Relaxed structures: P42/mnm ZnF2(100) on P42/mnm MgF2(110)

4 cells of ZnF2(100) on 3 of MgF2(110), with [001] along [1-10]; the film is strained by +3.5% and −3.0% in the plane and −0.1% along its normal. The learned potential PET-MAD placed the film on the substrate, for up to three pairs of terminations. DFT then relaxed up to 6 Å on each side of the interface, with the rest of the substrate held and the rest of the film rigid, and the same atoms of each slab alone.

The interface (136 F, 36 Mg and 32 Zn atoms), relaxed in r2SCAN+rVV10:
204
Lattice="0 6.4861 0 -9.08 0 0 0 0 51.2" pbc="T T F"
F -6.056 0.006 6.579
F -3.029 0.006 6.579
F -0.003 0.006 6.579
Mg -7.568 0.001 7.73
Mg -4.542 0.001 7.73
Mg -1.515 0.001 7.73
F -7.565 2.018 7.778
F -4.538 2.018 7.778
F -1.512 2.018 7.778
F -7.565 4.469 7.766
F -4.538 4.469 7.766
F -1.511 4.469 7.766
Mg -9.078 3.244 7.985
Mg -6.052 3.244 7.985
Mg -3.025 3.244 7.985
F -6.055 6.482 9.136
F -3.029 6.482 9.136
F -0.002 6.482 9.136
F -6.053 3.248 9.892
F -3.027 3.248 9.892
F 0 3.248 9.892
Mg -6.053 0 11.109
Mg -3.026 0 11.109
Mg 0 0 11.109
F -7.566 1.288 11.141
F -4.54 1.288 11.141
F -1.513 1.288 11.141
F -7.566 5.201 11.147
F -4.539 5.201 11.147
F -1.513 5.201 11.147
Mg -7.567 3.245 11.189
Mg -4.54 3.245 11.189
Mg -1.513 3.245 11.189
F -6.053 3.243 12.439
F -3.027 3.243 12.439
F 0 3.243 12.439
F -6.053 0 13.123
F -3.027 0 13.123
F 0 0 13.123
Mg -7.567 0 14.403
Mg -4.54 0 14.403
Mg -1.513 0 14.403
F -7.567 1.963 14.403
F -4.54 1.963 14.403
F -1.513 1.963 14.403
Mg -6.053 3.243 14.403
Mg -3.027 3.243 14.403
Mg 0 3.243 14.403
F -7.567 4.523 14.403
F -4.54 4.523 14.403
F -1.513 4.523 14.403
F -6.053 0 15.682
F -3.027 0 15.682
F 0 0 15.682
F -6.053 3.243 16.366
F -3.027 3.243 16.366
F 0 3.243 16.366
Mg -6.053 0 17.646
Mg -3.027 0 17.646
Mg 0 0 17.646
F -7.567 1.28 17.646
F -4.54 1.28 17.646
F -1.513 1.28 17.646
Mg -7.567 3.243 17.646
Mg -4.54 3.243 17.646
Mg -1.513 3.243 17.646
F -7.567 5.206 17.646
F -4.54 5.206 17.646
F -1.513 5.206 17.646
F -6.053 3.243 18.925
F -3.027 3.243 18.925
F 0 3.243 18.925
F -6.053 0 19.609
F -3.027 0 19.609
F 0 0 19.609
Mg -7.575 0.002 20.883
Mg -4.54 0.002 20.884
Mg -1.507 -0.001 20.906
F -7.572 1.964 20.9
F -4.544 1.968 20.914
F -1.515 1.971 20.94
Mg -9.069 3.247 20.917
Mg -6.066 3.245 20.936
Mg -3.038 3.255 20.883
F -7.57 4.528 20.892
F -4.558 4.524 20.891
F -1.504 4.518 20.904
F -6.068 0.012 22.147
F -9.067 0.002 22.194
F -3.026 6.434 22.158
F -9.033 3.283 22.923
F -6.116 3.275 22.936
F -3.063 3.308 22.853
F -4.466 1.312 23.989
Mg -1.545 3.232 24.039
Mg -6.03 0.09 24.072
F -1.549 1.276 24.067
F -4.571 5.203 24.129
F -1.474 5.195 24.148
Mg -3.037 6.451 24.129
Mg -0.008 0.047 24.189
F -7.61 1.351 24.172
Mg -4.55 3.248 24.165
F -7.556 5.268 24.216
Mg -7.614 3.309 24.352
F -5.963 3.103 25.509
F -2.979 3.246 25.502
F -0.369 3.118 25.586
F -5.875 0.327 25.94
F -2.924 6.401 26.045
F -9.043 0.157 26.207
F -7.701 4.398 26.763
Zn -1.791 3.27 27.067
Zn -7.113 6.186 27.106
Zn -1.618 0.049 27.363
Zn -6.308 3.235 27.475
F -1.038 1.767 28.128
F -1.041 4.783 28.095
F -5.64 1.619 28.207
F -5.557 4.925 28.157
F -3.31 3.257 28.453
F -3.14 0.035 28.749
F -7.956 6.484 28.786
F -7.808 3.152 28.885
Zn -4.199 1.621 29.53
Zn -4.165 4.903 29.529
Zn -8.759 4.793 29.619
Zn -8.804 1.622 29.7
F -5.101 0.007 30.506
F -0.633 3.249 30.501
F -5.091 3.263 30.469
F -0.64 6.459 30.459
F -2.839 1.642 30.994
F -2.845 4.849 31.004
F -7.442 1.605 31.118
F -7.42 4.867 31.061
Zn -6.493 3.242 31.93
Zn -1.953 3.242 31.93
Zn -6.493 6.485 31.93
Zn -1.953 6.485 31.93
F -5.608 1.626 32.855
F -1.068 1.626 32.855
F -5.608 4.869 32.855
F -1.068 4.869 32.855
F -7.879 0.005 33.345
F -3.339 0.005 33.345
F -7.879 3.248 33.345
F -3.339 3.248 33.345
Zn -8.762 1.62 34.27
Zn -4.223 1.62 34.27
Zn -8.762 4.863 34.27
Zn -4.223 4.863 34.27
F -5.106 3.235 35.194
F -0.566 3.235 35.194
F -5.106 6.478 35.194
F -0.566 6.478 35.194
F -7.375 1.614 35.683
F -2.835 1.614 35.683
F -7.375 4.857 35.683
F -2.835 4.857 35.683
Zn -6.493 3.242 36.608
Zn -1.953 3.242 36.608
Zn -6.493 6.485 36.608
Zn -1.953 6.485 36.608
F -5.608 1.626 37.533
F -1.068 1.626 37.533
F -5.608 4.869 37.533
F -1.068 4.869 37.533
F -7.879 0.005 38.023
F -3.339 0.005 38.023
F -7.879 3.248 38.023
F -3.339 3.248 38.023
Zn -8.762 1.62 38.948
Zn -4.223 1.62 38.948
Zn -8.762 4.863 38.948
Zn -4.223 4.863 38.948
F -5.13 3.24 39.845
F -0.59 3.24 39.845
F -5.13 6.484 39.845
F -0.59 6.484 39.845
F -7.402 1.62 40.391
F -2.862 1.62 40.391
F -7.402 4.863 40.391
F -2.862 4.863 40.391
Zn -6.488 3.241 41.288
Zn -1.948 3.241 41.288
Zn -6.488 6.484 41.288
Zn -1.948 6.484 41.288
F -5.54 1.619 42.156
F -1 1.619 42.156
F -5.54 4.862 42.156
F -1 4.862 42.156
F -7.755 0.002 42.797
F -3.215 0.002 42.797
F -7.755 3.245 42.797
F -3.215 3.245 42.797
Zn -8.815 1.607 43.672
Zn -4.275 1.607 43.672
Zn -8.815 4.85 43.672
Zn -4.275 4.85 43.672
F -4.849 3.226 44.603
F -0.309 3.226 44.603
F -4.849 6.469 44.603
F -0.309 6.469 44.603

The strained slab of P42/mnm ZnF2(100) alone (64 F and 32 Zn atoms), relaxed in r2SCAN+rVV10:
96
Lattice="0 6.4861 0 -9.08 0 0 0 0 32" pbc="T T F"
F -7.152 1.624 6.847
F -2.612 1.65 6.849
F -7.151 4.867 6.847
F -2.612 4.893 6.849
Zn -6.586 0.007 7.78
Zn -2.046 0.028 7.781
Zn -6.587 3.25 7.781
Zn -2.045 3.271 7.781
F -0.966 1.646 8.642
F -5.505 1.651 8.641
F -5.504 4.894 8.64
F -0.966 4.891 8.642
F -7.838 0.023 9.295
F -3.297 0.028 9.297
F -7.837 3.265 9.299
F -3.297 3.27 9.296
Zn -8.796 1.645 10.161
Zn -4.256 1.649 10.16
Zn -8.796 4.889 10.16
Zn -4.256 4.892 10.16
F -5.172 0.027 11.048
F -0.633 0.025 11.047
F -5.173 3.27 11.047
F -0.631 3.269 11.049
F -7.438 1.647 11.599
F -2.898 1.647 11.598
F -7.438 4.889 11.6
F -2.898 4.891 11.6
Zn -6.529 0.025 12.492
Zn -1.989 0.025 12.492
Zn -6.529 3.268 12.492
Zn -1.989 3.268 12.492
F -5.643 1.652 13.416
F -1.103 1.652 13.416
F -5.643 4.895 13.416
F -1.103 4.895 13.416
F -7.915 0.032 13.906
F -3.375 0.032 13.906
F -7.915 3.275 13.906
F -3.375 3.275 13.906
Zn -8.798 1.647 14.831
Zn -4.258 1.647 14.831
Zn -8.798 4.89 14.831
Zn -4.258 4.89 14.831
F -5.141 0.018 15.756
F -0.602 0.018 15.756
F -5.141 3.261 15.756
F -0.602 3.261 15.756
F -7.41 1.64 16.244
F -2.87 1.64 16.244
F -7.41 4.883 16.244
F -2.87 4.883 16.244
Zn -6.529 0.025 17.17
Zn -1.989 0.025 17.17
Zn -6.529 3.268 17.17
Zn -1.989 3.268 17.17
F -5.643 1.652 18.094
F -1.103 1.652 18.094
F -5.643 4.895 18.094
F -1.103 4.895 18.094
F -7.915 0.032 18.584
F -3.375 0.032 18.584
F -7.915 3.275 18.584
F -3.375 3.275 18.584
Zn -8.798 1.647 19.509
Zn -4.258 1.647 19.509
Zn -8.798 4.89 19.509
Zn -4.258 4.89 19.509
F -5.166 0.024 20.406
F -0.626 0.024 20.406
F -5.166 3.267 20.406
F -0.626 3.267 20.406
F -7.437 1.646 20.952
F -2.897 1.646 20.952
F -7.437 4.889 20.952
F -2.897 4.889 20.952
Zn -6.524 0.025 21.849
Zn -1.984 0.025 21.849
Zn -6.524 3.268 21.849
Zn -1.984 3.268 21.849
F -5.576 1.645 22.718
F -1.036 1.645 22.718
F -5.576 4.888 22.718
F -1.036 4.888 22.718
F -7.79 0.028 23.358
F -3.25 0.028 23.358
F -7.79 3.271 23.358
F -3.25 3.271 23.358
Zn -8.851 1.634 24.234
Zn -4.311 1.634 24.234
Zn -8.851 4.877 24.234
Zn -4.311 4.877 24.234
F -4.885 0.009 25.164
F -0.345 0.009 25.164
F -4.885 3.252 25.164
F -0.345 3.252 25.164
